Relaxed structures from a DFT study of AlCpI2 adsorbed on Al/Co-terminated CoAl(110)

They can include metastable forms and reference structures, such as a clean host or a free molecule. Learned potentials proposed many of the starting structures, and made any amorphous part.

A slab (Al33C5Co32H5I2), relaxed in rev-vdW-DF2 with the first 32 atoms held:
77
Lattice="9.8332 0 0 -3.2777 9.2708 0 0 0 22.5" pbc="T T F"
Al 0 0 6
Co 2.458 0 6
Al 4.917 0 6
Co 7.375 0 6
Co -0.819 2.318 6
Al 1.639 2.318 6
Co 4.097 2.318 6
Al 6.555 2.318 6
Al -1.639 4.635 6
Co 0.819 4.635 6
Al 3.278 4.635 6
Co 5.736 4.635 6
Co -2.458 6.953 6
Al 0 6.953 6
Co 2.458 6.953 6
Al 4.917 6.953 6
Co 0.819 1.159 8.007
Al 3.278 1.159 8.007
Co 5.736 1.159 8.007
Al 8.194 1.159 8.007
Al 0 3.477 8.007
Co 2.458 3.477 8.007
Al 4.917 3.477 8.007
Co 7.375 3.477 8.007
Co -0.819 5.794 8.007
Al 1.639 5.794 8.007
Co 4.097 5.794 8.007
Al 6.555 5.794 8.007
Al -1.639 8.112 8.007
Co 0.819 8.112 8.007
Al 3.278 8.112 8.007
Co 5.736 8.112 8.007
Co 2.453 0.005 10.026
Al 4.916 0.005 10.009
Co -0.801 2.325 9.99
Al 1.645 2.321 10.023
Co 4.111 2.318 9.998
Al 6.545 2.325 10.029
Co 0.805 4.644 9.997
Al 3.27 4.641 9.985
Co 5.741 4.622 9.998
Al 8.189 4.635 10.009
Al 4.915 6.946 10.023
Co 2.446 6.964 9.997
Co 7.368 6.957 10.026
Al -3.26 9.258 10.028
Co 4.096 9.251 9.99
Al 0.009 6.946 10.059
Al 8.226 1.137 11.869
Co 2.487 3.546 11.925
Co 4.042 5.744 11.925
Co 5.728 1.151 12.048
Al 3.221 1.251 12.011
Al 0.082 3.43 12.025
Co 7.38 3.486 12.048
Co -0.874 5.705 12.015
Al 6.45 5.817 12.011
Al -1.577 8.068 12.036
Al 3.349 8.051 12.025
Co 0.885 8.193 12.015
Co 0.792 1.119 12.114
Al 4.886 3.498 12.129
Al 1.616 5.811 12.136
Co 5.764 8.15 12.113
Al 6.961 2.03 13.871
C 0.965 0.233 13.971
C 6.656 8.282 13.971
C 0.104 1.388 14.089
C 5.281 8.709 14.089
I -1.645 4.718 14.363
I 1.558 9.248 14.364
H 1.948 0.209 14.451
C 8.545 0.91 14.52
H 7.006 7.363 14.451
H 0.499 2.292 14.562
H 4.56 8.035 14.561
H 8.529 0.921 15.632

A slab (Al33C5Co32H5I2), relaxed in rev-vdW-DF2 with the first 32 atoms held:
77
Lattice="9.8332 0 0 -3.2777 9.2708 0 0 0 22.5" pbc="T T F"
Al 0 0 6
Co 2.458 0 6
Al 4.917 0 6
Co 7.375 0 6
Co -0.819 2.318 6
Al 1.639 2.318 6
Co 4.097 2.318 6
Al 6.555 2.318 6
Al -1.639 4.635 6
Co 0.819 4.635 6
Al 3.278 4.635 6
Co 5.736 4.635 6
Co -2.458 6.953 6
Al 0 6.953 6
Co 2.458 6.953 6
Al 4.917 6.953 6
Co 0.819 1.159 8.007
Al 3.278 1.159 8.007
Co 5.736 1.159 8.007
Al 8.194 1.159 8.007
Al 0 3.477 8.007
Co 2.458 3.477 8.007
Al 4.917 3.477 8.007
Co 7.375 3.477 8.007
Co -0.819 5.794 8.007
Al 1.639 5.794 8.007
Co 4.097 5.794 8.007
Al 6.555 5.794 8.007
Al -1.639 8.112 8.007
Co 0.819 8.112 8.007
Al 3.278 8.112 8.007
Co 5.736 8.112 8.007
Co 2.444 0.008 9.997
Al 4.908 0.005 9.985
Al 9.828 -0.001 10.009
Co 4.084 2.328 9.997
Al 6.554 2.31 10.023
Co 9.007 2.321 10.025
Al -1.622 4.623 10.027
Co 0.813 4.64 10.026
Al 3.276 4.64 10.009
Co 5.735 4.615 9.99
Co -2.44 6.961 9.99
Al 0.006 6.957 10.023
Co 2.472 6.953 9.998
Al 4.905 6.961 10.029
Co 4.101 9.258 9.998
Al 1.648 2.311 10.059
Co 5.68 1.109 11.925
Al 6.586 5.773 11.869
Co 0.848 8.181 11.925
Co 0.764 1.069 12.015
Al 8.089 1.181 12.011
Al 0.061 3.433 12.036
Al 4.987 3.416 12.025
Co 2.524 3.558 12.015
Co 4.089 5.786 12.047
Al 1.581 5.886 12.011
Al -1.558 8.065 12.025
Co 5.741 8.122 12.047
Al 3.255 1.175 12.136
Co 7.403 3.515 12.112
Co -0.848 5.753 12.113
Al 3.247 8.134 12.129
Al 5.319 6.666 13.87
C 8.293 3.647 13.971
C -0.677 4.87 13.971
C 6.917 4.072 14.087
C -1.539 6.023 14.088
I -0.003 0.084 14.363
I 3.195 4.612 14.363
H 8.644 2.728 14.452
H 0.306 4.847 14.453
C 6.902 5.544 14.519
H 6.196 3.398 14.558
H -1.147 6.929 14.558
H 6.887 5.554 15.631

A slab (Al33C5Co32H5I2), relaxed in rev-vdW-DF2 with the first 32 atoms held:
77
Lattice="9.8332 0 0 -3.2777 9.2708 0 0 0 22.5" pbc="T T F"
Al 0 0 6
Co 2.458 0 6
Al 4.917 0 6
Co 7.375 0 6
Co -0.819 2.318 6
Al 1.639 2.318 6
Co 4.097 2.318 6
Al 6.555 2.318 6
Al -1.639 4.635 6
Co 0.819 4.635 6
Al 3.278 4.635 6
Co 5.736 4.635 6
Co -2.458 6.953 6
Al 0 6.953 6
Co 2.458 6.953 6
Al 4.917 6.953 6
Co 0.819 1.159 8.007
Al 3.278 1.159 8.007
Co 5.736 1.159 8.007
Al 8.194 1.159 8.007
Al 0 3.477 8.007
Co 2.458 3.477 8.007
Al 4.917 3.477 8.007
Co 7.375 3.477 8.007
Co -0.819 5.794 8.007
Al 1.639 5.794 8.007
Co 4.097 5.794 8.007
Al 6.555 5.794 8.007
Al -1.639 8.112 8.007
Co 0.819 8.112 8.007
Al 3.278 8.112 8.007
Co 5.736 8.112 8.007
Al 4.909 0.006 10.034
Co -0.819 2.323 9.992
Al 1.645 2.315 9.99
Co 4.108 2.312 9.99
Al 6.562 2.325 10.017
Co 0.813 4.635 9.98
Al 3.263 4.639 10.03
Co 5.725 4.64 10.02
Al 8.194 4.622 10.027
Co 2.468 6.943 10.019
Al 0.003 6.96 9.983
Al 4.908 6.959 10.043
Co 7.36 6.96 10.01
Al -3.267 9.264 10.03
Co -0.821 9.268 9.992
Co 4.105 9.269 10.018
Co 0.869 1.192 11.928
Co 2.429 3.42 11.921
Co -0.795 5.807 11.927
Co 0.783 8.063 11.934
Al 8.285 1.146 12.017
Co 5.771 1.222 11.991
Al 4.84 3.512 12.023
Al 6.552 5.794 12.027
Al 3.22 8.147 12.043
Al 3.296 1.135 12.125
Co 7.383 3.448 12.055
Al 0.022 3.484 12.118
Al 1.624 5.749 12.099
Co 4.11 5.821 12.085
Al -1.655 8.093 12.115
Co 5.707 8.102 12.086
Al -1.687 5.139 13.942
C 4.778 7.949 13.947
C 4.858 5.574 14.018
C 3.953 6.7 13.957
C 6.17 7.564 14.038
I 6.524 2.246 14.252
C 6.262 6.079 14.344
H 4.41 8.854 14.441
H 4.528 4.656 14.512
H 2.986 6.684 14.47
H 6.877 8.236 14.535
H 6.427 5.937 15.434
I -0.539 4.655 16.154
